Relaxed surfaces of Gd2Si2O7 (P-1)

Miller indices refer to the conventional cell with roughly a = 6.7 Å, b = 6.7 Å, c = 12.1 Å, alpha = 94.3°, beta = 90.6°, gamma = 91.4°. A slab's termination, or an adsorbate's site, needn't be the most stable one. Unless it was free, the lattice is the bulk crystal's, which may come from another functional.

A (010) slab (16 Gd, 56 O and 16 Si atoms), relaxed in r2SCAN with the first 42 atoms held:
88
Lattice="6.679 0 0 0.1568 12.1357 0 0 0 29.8518" pbc="T T F"
O 1.361 0.499 12.161
O 5.062 8.062 12.182
Gd 0.694 8.288 12.163
O 2.448 10.138 12.5
Si 0.833 1.964 12.589
Gd 4.271 1.857 12.748
O 2.661 7.291 12.737
O 2.104 2.852 13.013
O 4.577 4.415 13.079
Gd 2.282 5.063 13.128
O 6.745 5.781 13.133
Si 4.038 7.833 13.381
O 4.568 11.609 13.52
O 6.449 1.63 13.81
Si 3.309 10.644 13.788
Gd 0.248 11.355 13.766
Si 5.507 5.315 14.093
O 4.573 6.662 14.419
O 0.37 8.973 14.384
O 3.869 9.134 14.39
O 2.268 11.296 14.837
O 4.032 2.271 15.015
O 1.727 6.904 15.433
O 2.431 4.433 15.462
O 5.93 4.594 15.468
Si 0.792 8.251 15.758
O 6.53 11.937 16.042
Gd 6.052 2.212 16.086
Si 2.99 2.923 16.064
O 1.732 1.958 16.332
Si 2.262 5.734 16.471
O 6.234 7.786 16.719
Gd 4.018 8.504 16.724
O 1.723 9.152 16.773
O 4.195 10.715 16.839
O 3.638 6.276 17.114
Gd 2.029 11.71 17.104
Si 5.466 11.603 17.262
O 3.852 3.429 17.352
O 4.782 0.932 17.691
Gd 5.605 5.279 17.689
O 1.238 5.505 17.67
O 6.239 8.238 8.383
O 4.668 2.139 8.462
O 1.695 6.354 8.663
O 2.531 3.816 8.792
Si 0.783 7.616 9.207
Si 3.382 2.498 9.383
O 0.163 11.518 9.394
Gd 6.49 1.589 9.463
O 2.264 1.295 9.554
Si 2.45 5.223 9.618
Gd 4.518 8.05 9.834
O 1.844 8.662 9.939
O 3.934 5.831 9.998
O 4.373 10.322 10.022
O 6.544 6.983 10.458
Si 5.685 11.144 10.513
Gd 2.204 11.161 10.468
O 4.033 3.064 10.79
O 5.068 0.481 11.009
O 1.557 4.999 10.956
Gd 5.782 4.858 11.097
O 6.627 2.732 11.456
O 6.583 10.345 11.622
O 6.396 3.221 18.229
O 6.351 10.834 18.396
O 1.075 0.95 18.843
Gd 0.517 8.709 18.755
O 4.743 8.568 18.896
O 2.266 10.503 19.062
Si 0.615 2.423 19.339
Gd 4.096 2.405 19.383
O 6.435 6.584 19.394
O 1.927 3.244 19.83
O 4.456 4.904 19.913
O 2.366 7.735 19.854
Gd 1.781 5.517 20.018
Si 3.85 8.344 20.233
O 3.879 0.136 20.298
Gd 6.489 11.978 20.389
O 6.137 2.049 20.458
Si 2.918 11.069 20.468
Si 5.517 5.951 20.645
O 3.769 9.75 21.06
O 4.605 7.212 21.189
O 1.632 11.428 21.389
O 6.74 5.329 21.469

A (001) slab (8 Gd, 28 O and 8 Si atoms), relaxed in r2SCAN with the first 19 atoms held:
44
Lattice="6.679 0 0 -0.1787 6.7107 0 0 0 26.3491" pbc="T T F"
O 6.395 3.541 11.216
O 4.433 1.002 11.363
Gd 1.894 4.584 11.517
Gd 0.113 1.229 11.634
Si 5.331 4.735 11.635
O 2.133 2.294 11.769
Si 3.174 1.201 12.345
O 4.061 4.249 12.491
O 6.296 5.753 12.465
O 2.134 6.591 12.758
O 3.734 1.693 13.894
O 1.588 4.072 14.045
O 0.235 1.676 14.054
Gd 0.381 6.123 14.58
Gd 3.883 3.977 14.688
O 4.748 6.126 14.806
Si 0.658 2.996 14.871
Si 3.903 0.595 15.12
O 6.099 3.921 15.404
O 1.727 1.379 8.033
O 3.676 5.896 8.01
O 0.312 5.489 8.083
O 4.768 3.3 8.379
Gd 0.39 3.32 8.481
Si 0.858 0.179 8.767
Si 3.885 4.579 8.882
Gd 3.859 1.089 9.07
O 6.242 1.119 9.279
O 2.47 3.9 9.417
O 4.633 5.238 10.246
O 1.471 6.612 10.196
O 2.363 6.608 15.646
O 1.592 2.644 16.169
O 4.531 1.472 16.334
O 0.096 0.029 17.035
O 3.544 4.108 17.043
Si 5.517 0.954 17.605
Si 2.214 3.29 17.579
Gd 5.676 4.455 17.761
Gd 2.201 6.673 17.873
O 1.263 4.507 18.139
O 5.893 2.327 18.321
O 4.461 6.497 18.369
O 2.452 2.038 18.53

A (01-1) slab (16 Gd, 56 O and 16 Si atoms), relaxed in r2SCAN with the first 36 atoms held:
88
Lattice="6.679 0 0 0.3355 13.4437 0 0 0 26.598" pbc="T T F"
O 4.546 13.289 11.129
O 0.245 3.826 11.245
O 5.24 6.278 11.556
Gd 2.387 9.91 11.598
O 2.84 5.332 11.654
Gd 0.873 6.483 11.652
Si 5.824 9.738 11.683
Si 5.686 2.944 11.846
Gd 6.566 12.704 12.029
O 2.246 12.361 12.116
O 6.788 8.548 12.238
Si 3.504 13.332 12.363
Si 4.217 5.482 12.482
O 2.609 1.497 12.594
O 6.109 1.634 12.679
O 4.751 3.95 12.799
O 5.296 10.795 12.783
O 2.627 7.92 12.865
O 4.366 13.129 13.733
O 1.906 3.655 13.799
O 1.696 10.254 13.815
O 0.548 5.971 13.919
O 4.048 6.108 14.004
Si 2.44 2.123 14.116
Si 3.488 7.717 14.235
O 6.883 12.501 14.36
O 4.747 8.688 14.482
Gd 0.426 8.345 14.569
Si 0.971 4.661 14.752
Gd 5.784 1.122 14.946
O 3.817 2.273 14.944
Si 1.169 11.311 14.915
O 1.417 1.327 15.042
Gd 4.606 11.139 15
O 6.412 3.779 15.353
O 2.446 7.76 15.469
O 4.149 4.207 7.167
O 1.501 12.928 7.672
O 2.534 6.476 7.952
O 0.976 8.835 7.979
Si 3.048 4.869 8.123
O 4.401 8.976 8.17
O 6.411 1.77 8.282
Gd 0.747 11.011 8.499
Si 0.894 0.663 8.736
Gd 5.999 3.952 8.711
O 1.719 4.074 8.655
Si 1.374 7.478 8.701
O 5.144 11.551 8.699
Si 4.213 10.277 9.035
Gd 4.519 0.502 9.111
O 6.757 6.549 9.189
O 2.285 1.312 9.334
O 4.039 4.985 9.455
Gd 4.442 7.205 9.544
O 2.757 10.771 9.503
O 7.009 13.338 9.907
O 2.166 7.826 10.133
O 4.775 2.559 10.497
O 4.602 9.427 10.64
Gd 2.493 3.256 10.708
O 0.268 10.609 10.823
O 6.725 10.44 15.775
Gd 4.164 4.349 15.89
O 2.391 11.622 15.958
O 1.882 5.046 16.101
O 4.826 13.223 16.465
O 6.663 7.711 16.691
Gd 2.216 0.4 17.054
O 2.618 2.62 17.143
O 4.236 10.278 17.095
O 4.372 6.294 17.264
O 6.579 1.056 17.409
Gd 2.138 7.103 17.487
Si 2.78 10.772 17.563
Si 5.283 0.127 17.897
O 4.938 3.531 17.943
Gd 0.658 3.653 17.887
Si 5.763 6.942 17.862
O 1.848 9.497 17.899
Gd 6.245 10.038 18.099
O 0.246 5.836 18.316
O 2.592 12.073 18.428
Si 3.609 2.736 18.475
O 4.123 1.13 18.646
O 6.016 12.214 18.619
O 5.492 8.121 18.926
O 2.508 3.399 19.431
